Relaxed structures: Pmmn Cu3Sn(001) on Immm Nb3B4(001)

4 cells of Cu3Sn(001) on 9 of Nb3B4(001), with [110] along [2-10]; the film is strained by +2.3% and −2.5% in the plane and +0.3% along its normal. The learned potential PET-MAD placed the film on the substrate, for up to three pairs of terminations. DFT then relaxed up to 6 Å on each side of the interface, with the rest of the substrate held and the rest of the film rigid, and the same atoms of each slab alone.

The interface (72 B, 72 Cu, 54 Nb and 24 Sn atoms), relaxed in r2SCAN+rVV10:
222
Lattice="-6.2822 3.2982 0 -3.1411 -13.1929 0 0 0 40.32" pbc="T T F"
Nb -3.143 -11.545 6.688
Nb -6.284 -8.246 6.688
Nb -3.143 -8.246 6.688
Nb -6.284 -4.948 6.688
Nb -3.143 -4.948 6.688
Nb -6.284 -1.65 6.688
Nb -3.143 -1.65 6.688
Nb -6.284 1.648 6.688
Nb -3.143 1.648 6.688
B -7.854 -9.899 7.393
B -4.713 -9.899 7.393
B -7.854 -6.6 7.393
B -4.713 -6.6 7.393
B -1.572 -6.6 7.393
B -4.713 -3.302 7.393
B -1.572 -3.302 7.393
B -4.713 -0.004 7.393
B -1.572 -0.004 7.393
B -6.285 -9.896 8.334
B -3.143 -9.896 8.334
B -6.284 -6.598 8.334
B -3.143 -6.598 8.334
B -6.284 -3.3 8.334
B -3.143 -3.3 8.334
B -6.285 -0.002 8.334
B -3.143 -0.002 8.334
B -0.002 -0.002 8.334
Nb -4.715 -11.545 9.235
Nb -7.856 -8.247 9.235
Nb -4.715 -8.247 9.235
Nb -7.856 -4.949 9.235
Nb -4.714 -4.949 9.235
Nb -1.573 -4.949 9.235
Nb -4.715 -1.65 9.235
Nb -1.573 -1.65 9.235
Nb -4.715 1.648 9.235
B -6.285 -9.896 10.136
B -3.144 -9.896 10.136
B -6.285 -6.597 10.136
B -3.144 -6.597 10.136
B -6.285 -3.299 10.136
B -3.144 -3.299 10.136
B -6.285 -0.001 10.136
B -3.144 -0.001 10.136
B -0.003 -0.001 10.136
B -7.854 -9.894 11.089
B -4.713 -9.894 11.089
B -7.854 -6.596 11.089
B -4.713 -6.596 11.089
B -1.572 -6.596 11.089
B -4.713 -3.298 11.089
B -1.572 -3.298 11.089
B -4.713 0 11.089
B -1.572 0 11.089
Nb -3.141 -11.544 11.822
Nb -6.282 -8.245 11.822
Nb -3.141 -8.245 11.822
Nb -6.282 -4.947 11.822
Nb -3.141 -4.947 11.822
Nb -6.282 -1.649 11.822
Nb -3.141 -1.649 11.822
Nb -6.282 1.649 11.822
Nb -3.141 1.649 11.822
Nb -7.853 -9.895 13.65
Nb -4.712 -9.895 13.65
Nb -7.853 -6.596 13.65
Nb -4.712 -6.596 13.65
Nb -1.571 -6.596 13.65
Nb -4.712 -3.298 13.65
Nb -1.571 -3.298 13.65
Nb -4.712 0 13.65
Nb -1.571 0 13.65
B -3.14 -11.545 14.393
B -6.281 -8.248 14.392
B -3.139 -8.242 14.392
B -3.143 -4.951 14.391
B -6.282 -4.947 14.391
B -6.284 -1.647 14.392
B -3.143 -1.648 14.393
B -3.14 1.647 14.398
B -6.284 1.652 14.398
B -7.851 -8.251 15.345
B -4.707 -8.245 15.343
B -4.713 -4.952 15.346
B -7.853 -4.944 15.347
B -1.575 -4.948 15.343
B -4.714 -1.644 15.345
B -4.707 -11.546 15.351
B -1.575 -1.647 15.351
B -4.712 1.649 15.352
Nb -6.275 -9.901 16.246
Nb -3.135 -9.889 16.242
Nb -6.272 -6.598 16.241
Nb -6.294 -3.297 16.241
Nb -3.148 -3.305 16.241
Nb -6.291 0.007 16.248
Nb -3.139 -13.188 16.257
Nb -3.141 -6.597 16.255
Nb -3.143 -0.004 16.256
B -4.703 -11.533 17.2
B -7.844 -8.269 17.181
B -4.697 -8.222 17.176
B -4.719 -4.969 17.19
B -1.586 -4.973 17.178
B -7.847 -4.928 17.192
B -1.581 -1.662 17.199
B -4.722 -1.623 17.182
B -4.712 1.651 17.195
B -3.129 -11.535 18.082
B -6.262 -8.26 18.057
B -3.128 -8.223 18.054
B -3.156 -4.972 18.056
B -6.283 -4.948 18.057
B -3.156 -1.657 18.082
B -6.303 -1.635 18.062
B -3.13 1.639 18.063
B -6.293 1.662 18.061
Nb -7.787 -6.618 18.806
Nb -4.776 -3.281 18.799
Nb -7.837 -9.907 18.906
Nb -4.668 -9.826 18.854
Nb -1.618 -3.368 18.856
Nb -4.727 0.021 18.904
Nb -1.573 -0.002 18.891
Nb -4.727 -6.62 18.977
Nb -7.843 -3.278 18.982
Cu -3.175 -11.542 20.37
Cu -3.143 -1.651 20.373
Cu -7.055 -8.157 20.948
Cu -5.59 -1.718 20.891
Sn -5.935 -10.875 21.075
Sn -6.67 0.988 21.084
Sn -2.304 -9.028 21.189
Sn -4.041 -4.13 21.215
Cu -3.164 -6.579 21.296
Cu -4.774 -8.409 21.512
Cu -1.595 0.006 21.528
Cu -5.778 -6.135 21.634
Cu -1.565 -4.749 21.554
Cu -8.465 -10.108 21.743
Cu -6.844 -3.731 21.66
Cu -4.144 0.213 21.741
Cu -3.903 -9.918 23.326
Cu -6.521 -9.471 23.265
Cu -7.587 -7.001 23.301
Cu -5.028 -2.853 23.307
Cu -6.09 -0.403 23.274
Cu -2.431 -3.257 23.39
Cu -5.409 -11.888 23.489
Cu -2.534 -7.812 23.453
Cu -3.785 -5.368 23.457
Cu -0.916 -1.282 23.491
Cu -4.734 1.661 23.932
Cu -6.298 -4.936 23.96
Sn -9.088 -8.963 24.133
Sn -3.519 -0.901 24.141
Sn -5.119 -7.482 24.157
Sn -7.489 -2.397 24.17
Sn -5.92 -10.671 25.727
Sn -8.278 -5.784 25.716
Sn -4.328 -4.086 25.718
Sn -6.685 0.806 25.73
Cu -7.095 -8.23 25.923
Cu -3.163 -6.585 25.895
Cu -5.51 -1.637 25.925
Cu -1.59 0.015 25.91
Cu -3.359 -11.135 26.61
Cu -8.461 -10.276 26.61
Cu -4.535 -8.627 26.61
Cu -5.715 -6.187 26.61
Cu -1.789 -4.538 26.61
Cu -6.891 -3.68 26.61
Cu -2.965 -2.031 26.61
Cu -4.144 0.409 26.61
Cu -5.32 -11.926 28.089
Cu -6.499 -9.486 28.089
Cu -2.572 -7.837 28.089
Cu -7.676 -6.979 28.089
Cu -3.749 -5.329 28.089
Cu -4.928 -2.89 28.089
Cu -1.002 -1.241 28.089
Cu -6.105 -0.382 28.089
Cu -3.948 -9.88 28.791
Cu -6.303 -4.933 28.791
Cu -2.377 -3.284 28.791
Cu -4.733 1.664 28.791
Sn -9.051 -9.056 28.98
Sn -5.125 -7.407 28.98
Sn -7.481 -2.459 28.98
Sn -3.554 -0.81 28.98
Sn -5.911 -10.705 30.474
Sn -8.267 -5.758 30.474
Sn -4.34 -4.108 30.474
Sn -6.696 0.839 30.474
Cu -7.091 -8.23 30.714
Cu -3.165 -6.581 30.714
Cu -5.521 -1.633 30.714
Cu -1.595 0.016 30.714
Cu -3.349 -11.171 31.349
Cu -5.705 -6.224 31.349
Cu -1.779 -4.574 31.349
Cu -4.135 0.373 31.349
Cu -8.476 -10.238 31.351
Cu -4.55 -8.589 31.351
Cu -6.906 -3.642 31.351
Cu -2.98 -1.992 31.351
Cu -5.338 -11.921 32.855
Cu -6.487 -9.491 32.852
Cu -2.561 -7.842 32.852
Cu -7.694 -6.974 32.855
Cu -3.768 -5.325 32.855
Cu -4.916 -2.894 32.852
Cu -0.99 -1.245 32.852
Cu -6.124 -0.378 32.855
Cu -3.95 -9.882 33.39
Cu -6.306 -4.935 33.39
Cu -2.379 -3.286 33.39
Cu -4.735 1.662 33.39
Sn -9.057 -9.054 33.808
Sn -5.131 -7.405 33.808
Sn -7.487 -2.458 33.808
Sn -3.56 -0.809 33.808

The strained slab of Pmmn Cu3Sn(001) alone (72 Cu and 24 Sn atoms), relaxed in r2SCAN+rVV10:
96
Lattice="-6.2822 3.2982 0 -3.1411 -13.1929 0 0 0 25.92" pbc="T T F"
Sn -5.907 -10.7 6.381
Sn -8.263 -5.753 6.381
Sn -4.337 -4.104 6.381
Sn -6.692 0.844 6.381
Cu -7.085 -8.226 6.874
Cu -3.159 -6.577 6.874
Cu -5.514 -1.63 6.874
Cu -1.588 0.019 6.874
Cu -3.363 -11.104 7.418
Cu -8.451 -10.297 7.418
Cu -4.524 -8.648 7.418
Cu -5.719 -6.156 7.418
Cu -1.793 -4.507 7.418
Cu -6.88 -3.7 7.418
Cu -2.954 -2.051 7.418
Cu -4.149 0.44 7.418
Cu -5.344 -11.87 8.88
Cu -6.469 -9.53 8.881
Cu -2.543 -7.881 8.881
Cu -7.7 -6.922 8.88
Cu -3.773 -5.273 8.88
Cu -4.899 -2.934 8.881
Cu -0.973 -1.285 8.881
Cu -6.129 -0.326 8.88
Cu -3.943 -9.876 9.59
Cu -6.299 -4.928 9.59
Cu -2.373 -3.279 9.59
Cu -4.729 1.668 9.59
Sn -9.047 -9.051 9.77
Sn -5.121 -7.402 9.77
Sn -7.477 -2.454 9.77
Sn -3.551 -0.805 9.77
Sn -5.906 -10.7 11.315
Sn -8.262 -5.753 11.315
Sn -4.335 -4.104 11.315
Sn -6.691 0.844 11.315
Cu -7.084 -8.227 11.5
Cu -3.157 -6.577 11.5
Cu -5.513 -1.63 11.5
Cu -1.587 0.019 11.5
Cu -3.355 -11.129 12.205
Cu -8.457 -10.271 12.205
Cu -4.531 -8.622 12.205
Cu -5.71 -6.182 12.205
Cu -1.784 -4.533 12.205
Cu -6.886 -3.674 12.205
Cu -2.96 -2.025 12.205
Cu -4.14 0.415 12.205
Cu -5.316 -11.92 13.684
Cu -6.494 -9.481 13.684
Cu -2.568 -7.832 13.684
Cu -7.671 -6.973 13.684
Cu -3.745 -5.324 13.684
Cu -4.924 -2.884 13.684
Cu -0.997 -1.235 13.684
Cu -6.101 -0.377 13.684
Cu -3.943 -9.875 14.386
Cu -6.299 -4.927 14.386
Cu -2.373 -3.278 14.386
Cu -4.728 1.669 14.386
Sn -9.047 -9.05 14.575
Sn -5.12 -7.401 14.575
Sn -7.476 -2.454 14.575
Sn -3.55 -0.805 14.575
Sn -5.906 -10.699 16.068
Sn -8.262 -5.752 16.068
Sn -4.336 -4.103 16.068
Sn -6.692 0.844 16.068
Cu -7.087 -8.224 16.309
Cu -3.16 -6.575 16.309
Cu -5.516 -1.628 16.309
Cu -1.59 0.022 16.309
Cu -3.345 -11.165 16.944
Cu -8.472 -10.233 16.946
Cu -4.546 -8.583 16.946
Cu -5.701 -6.218 16.944
Cu -1.774 -4.569 16.944
Cu -6.901 -3.636 16.946
Cu -2.975 -1.987 16.946
Cu -4.13 0.378 16.944
Cu -5.334 -11.916 18.45
Cu -6.482 -9.485 18.447
Cu -2.556 -7.836 18.447
Cu -7.69 -6.969 18.45
Cu -3.763 -5.319 18.45
Cu -4.912 -2.889 18.447
Cu -0.986 -1.24 18.447
Cu -6.119 -0.372 18.45
Cu -3.946 -9.877 18.985
Cu -6.301 -4.929 18.985
Cu -2.375 -3.28 18.985
Cu -4.731 1.667 18.985
Sn -9.053 -9.049 19.402
Sn -5.126 -7.399 19.402
Sn -7.482 -2.452 19.402
Sn -3.556 -0.803 19.402
